Relaxed surfaces of LiHfSe2 (P-3m1)

Miller indices refer to the conventional cell with roughly a = 3.7 Å, c = 6.6 Å. A slab's termination, or an adsorbate's site, needn't be the most stable one. Unless it was free, the lattice is the bulk crystal's, which may come from another functional.

A (10-12) slab with O added as an adsorbate (8 Hf, 8 Li, 1 O and 16 Se atoms), relaxed in RPBE with the first 16 atoms held:
33
Lattice="7.5097 0 0 0 9.3782 0 0 0 22.7763" pbc="T T F"
Se 1.877 0.514 6.269
Se 5.632 0.514 6.269
Se 1.877 4.241 6.723
Se 5.632 4.241 6.723
Li 1.877 7.078 6.788
Li 5.632 7.078 6.788
Hf 0 2.277 6.997
Hf 3.755 2.277 6.997
Se 0 7.573 8.471
Se 3.755 7.573 8.471
Li 0 4.908 8.716
Li 3.755 4.908 8.716
Hf 1.877 0.078 9.104
Hf 5.632 0.078 9.104
Se 0 2.087 9.539
Se 3.755 2.087 9.539
Se 1.878 5.312 10.835
Se 5.632 5.319 10.772
Hf 0.088 7.282 11.16
Hf 3.667 7.282 11.16
Li 5.632 2.426 11.573
Li 1.878 2.771 11.692
Se 5.633 9.117 11.772
Se 1.878 9.21 11.817
Hf 5.632 5.006 13.321
Se 3.845 2.985 13.545
Se 7.42 2.985 13.545
Li 3.773 0.277 13.582
Li 7.493 0.276 13.582
Se 3.783 6.792 13.942
Se 7.481 6.791 13.942
Hf 1.878 4.808 14.287
O 1.878 4.632 16.044

A (10-12) slab with O added as an adsorbate (8 Hf, 8 Li, 1 O and 16 Se atoms), relaxed in RPBE with the first 16 atoms held:
33
Lattice="7.5097 0 0 0 9.3782 0 0 0 22.7763" pbc="T T F"
Se 1.877 0.514 6.269
Se 5.632 0.514 6.269
Se 1.877 4.241 6.723
Se 5.632 4.241 6.723
Li 1.877 7.078 6.788
Li 5.632 7.078 6.788
Hf 0 2.277 6.997
Hf 3.755 2.277 6.997
Se 0 7.573 8.471
Se 3.755 7.573 8.471
Li 0 4.908 8.716
Li 3.755 4.908 8.716
Hf 1.877 0.078 9.104
Hf 5.632 0.078 9.104
Se 0 2.087 9.539
Se 3.755 2.087 9.539
Se 1.86 5.382 11.098
Se 5.65 5.382 11.098
Hf 3.755 7.319 11.223
Hf 0 7.415 11.193
Li 2.063 2.662 11.562
Li 5.447 2.662 11.562
Se 1.929 9.255 11.776
Se 5.581 9.255 11.776
Se 0 2.887 12.965
Li 0 0.409 13.454
Li 3.755 0.117 13.695
Hf 1.595 4.988 13.887
Hf 5.915 4.988 13.887
Se 0 7.253 13.889
Se 3.755 3.211 13.959
Se 3.755 6.781 14.098
O 0 4.748 15.087

A (10-12) slab with SH added as an adsorbate (1 H, 8 Hf, 8 Li, 1 S and 16 Se atoms), relaxed in RPBE with the first 16 atoms held:
34
Lattice="7.5097 0 0 0 9.3782 0 0 0 22.7763" pbc="T T F"
Se 1.877 0.514 6.269
Se 5.632 0.514 6.269
Se 1.877 4.241 6.723
Se 5.632 4.241 6.723
Li 1.877 7.078 6.788
Li 5.632 7.078 6.788
Hf 0 2.277 6.997
Hf 3.755 2.277 6.997
Se 0 7.573 8.471
Se 3.755 7.573 8.471
Li 0 4.908 8.716
Li 3.755 4.908 8.716
Hf 1.877 0.078 9.104
Hf 5.632 0.078 9.104
Se 0 2.087 9.539
Se 3.755 2.087 9.539
Se 5.631 5.378 10.75
Se 1.881 5.37 10.981
Hf 0.035 7.378 11.16
Hf 3.731 7.382 11.155
Li 5.634 2.526 11.515
Li 1.869 2.704 11.568
Se 5.637 9.233 11.798
Se 1.879 9.273 11.811
Hf 5.624 5.116 13.289
Li 3.766 0.36 13.503
Li 7.501 0.398 13.496
Se 3.798 3.12 13.538
Se 7.436 3.112 13.461
Hf 1.863 5.024 13.865
Se 3.789 6.924 13.942
Se 7.464 6.916 13.982
S 1.753 4.843 16.34
H 2.514 3.726 16.44

A (10-12) slab with SH added as an adsorbate (1 H, 8 Hf, 8 Li, 1 S and 16 Se atoms), relaxed in RPBE with the first 16 atoms held:
34
Lattice="7.5097 0 0 0 9.3782 0 0 0 22.7763" pbc="T T F"
Se 1.877 0.514 6.269
Se 5.632 0.514 6.269
Se 1.877 4.241 6.723
Se 5.632 4.241 6.723
Li 1.877 7.078 6.788
Li 5.632 7.078 6.788
Hf 0 2.277 6.997
Hf 3.755 2.277 6.997
Se 0 7.573 8.471
Se 3.755 7.573 8.471
Li 0 4.908 8.716
Li 3.755 4.908 8.716
Hf 1.877 0.078 9.104
Hf 5.632 0.078 9.104
Se 0 2.087 9.539
Se 3.755 2.087 9.539
Se 1.878 5.372 10.719
Se 5.632 5.376 10.727
Hf 0.007 7.393 11.166
Hf 3.747 7.394 11.166
Li 1.878 2.44 11.596
Li 5.633 2.461 11.579
Se 1.877 9.22 11.82
Se 5.632 9.219 11.795
Hf 1.877 5.107 13.254
Hf 5.633 5.109 13.262
Se 0.002 3.179 13.48
Se 3.752 3.18 13.48
Se 0.004 6.849 13.965
Se 3.751 6.848 13.965
Li 4.08 0.332 14.129
Li 7.194 0.328 14.119
S 5.641 0.335 15.858
H 5.637 1.671 16.075

A (10-12) slab (8 Hf, 8 Li and 16 Se atoms), relaxed in RPBE with the first 16 atoms held:
32
Lattice="7.5097 0 0 0 9.3782 0 0 0 22.7763" pbc="T T F"
Se 1.877 0.514 6.269
Se 5.632 0.514 6.269
Se 1.877 4.241 6.723
Se 5.632 4.241 6.723
Li 1.877 7.078 6.788
Li 5.632 7.078 6.788
Hf 0 2.277 6.997
Hf 3.755 2.277 6.997
Se 0 7.573 8.471
Se 3.755 7.573 8.471
Li 0 4.908 8.716
Li 3.755 4.908 8.716
Hf 1.877 0.078 9.104
Hf 5.632 0.078 9.104
Se 0 2.087 9.539
Se 3.755 2.087 9.539
Se 1.877 5.389 10.734
Se 5.632 5.389 10.734
Hf 0 7.402 11.168
Hf 3.755 7.402 11.168
Li 1.877 2.579 11.552
Li 5.632 2.579 11.55
Se 1.878 9.291 11.802
Se 5.632 9.291 11.802
Hf 1.878 5.2 13.277
Hf 5.632 5.199 13.277
Li 0 0.38 13.494
Li 3.755 0.382 13.494
Se 0 3.24 13.549
Se 3.755 3.24 13.55
Se 0 6.968 14.002
Se 3.755 6.968 14.002
